Relaxed point defects in Nb7C6In2 (R-3m)

Each is one defect in a periodic cell, named by the atoms that it adds and removes. Nearby atoms may have rearranged, and its site needn't be the most stable one. Unless it was free, the lattice is the bulk crystal's, which may come from another functional.

One interstitial He atom (C42HeIn14Nb49), relaxed in r2SCAN with the lattice free:
106
Lattice="-7.9549 -2.7557 0 6.3639 -5.5113 0 -19.0917 3.6742 22.9695" pbc="T T T"
Nb -3.182 -5.511 0.004
Nb 0.001 -5.512 0.003
Nb 3.181 -5.512 0.003
Nb -7.954 -2.755 0.002
Nb -4.773 -2.754 0.003
Nb -1.592 -2.755 0.002
Nb 1.591 -2.756 0.002
C -1.591 -6.43 1.31
C 1.591 -6.43 1.309
C -6.364 -3.675 1.31
C -3.182 -3.674 1.31
C -0.001 -3.673 1.31
C 3.182 -3.674 1.31
C -1.59 -0.918 1.31
Nb -3.184 -7.349 2.549
Nb -4.773 -4.591 2.549
Nb -1.589 -4.594 2.549
Nb 1.591 -4.592 2.546
Nb -6.364 -1.837 2.546
Nb -3.182 -1.837 2.546
Nb 0 -1.837 2.552
C -6.364 -5.513 3.875
C -3.182 -5.511 3.875
C -0.001 -5.511 3.873
C -7.954 -2.755 3.875
C -4.773 -2.757 3.873
C -1.592 -2.755 3.875
C -3.181 0.001 3.873
Nb -4.775 -6.426 5.183
Nb -9.544 -3.673 5.19
Nb -6.364 -3.676 5.19
Nb -3.177 -3.674 5.183
Nb -0.002 -3.673 5.19
Nb -7.957 -0.923 5.183
Nb -4.773 -0.919 5.174
C -7.955 -4.593 6.51
C -4.772 -4.593 6.503
C -1.592 -4.593 6.503
C -6.364 -1.852 6.493
C -12.74 -1.83 6.493
C -9.546 -1.836 6.503
C -3.169 -1.83 6.493
Nb -9.541 -5.511 7.648
Nb -6.366 -5.507 7.648
Nb -7.957 -2.76 7.648
Nb -11.155 -2.743 7.62
Nb -4.753 -2.746 7.62
Nb -9.546 0 7.642
Nb -6.365 -0.022 7.62
In -9.713 -3.575 10.032
In -6.194 -3.579 10.032
In -14.321 -1.113 10.032
In -12.728 -3.674 10.055
In -3.093 -3.668 10.08
In -7.994 -0.999 10.08
In -11.186 -0.845 10.08
He -7.955 -4.593 11.208
In -12.728 -3.674 12.907
In -9.624 -3.63 12.928
In -6.286 -3.629 12.928
In -14.318 -1.008 12.928
In -17.469 -0.92 12.916
In -11.152 -0.89 12.916
In -7.972 -0.946 12.916
Nb -14.318 -4.588 15.343
Nb -11.141 -4.594 15.343
Nb -15.912 -1.84 15.347
Nb -12.724 -1.84 15.343
Nb -9.547 -1.834 15.347
Nb -14.319 0.919 15.316
Nb -11.133 0.918 15.347
C -17.501 -2.756 16.481
C -14.317 -2.753 16.478
C -11.135 -2.759 16.478
C -7.955 -2.759 16.468
C -19.095 0 16.478
C -15.907 0.002 16.468
C -12.731 0.002 16.468
Nb -15.91 -3.675 17.792
Nb -12.728 -3.674 17.794
Nb -20.687 -0.92 17.786
Nb -17.5 -0.918 17.792
Nb -14.318 -0.915 17.786
Nb -11.137 -0.918 17.792
Nb -15.907 1.834 17.786
C -17.501 -4.593 19.101
C -19.092 -1.837 19.101
C -15.909 -1.837 19.101
C -12.728 -1.837 19.102
C -20.683 0.918 19.102
C -17.5 0.919 19.102
C -14.319 0.919 19.099
Nb -20.683 -2.755 20.425
Nb -17.501 -2.756 20.429
Nb -14.319 -2.756 20.426
Nb -22.274 0 20.425
Nb -19.092 0 20.426
Nb -15.909 0 20.425
Nb -17.501 2.756 20.426
C -19.092 -3.674 21.665
C -23.865 -0.919 21.665
C -20.683 -0.919 21.665
C -17.501 -0.918 21.665
C -14.319 -0.918 21.665
C -22.273 1.837 21.665
C -19.092 1.837 21.666
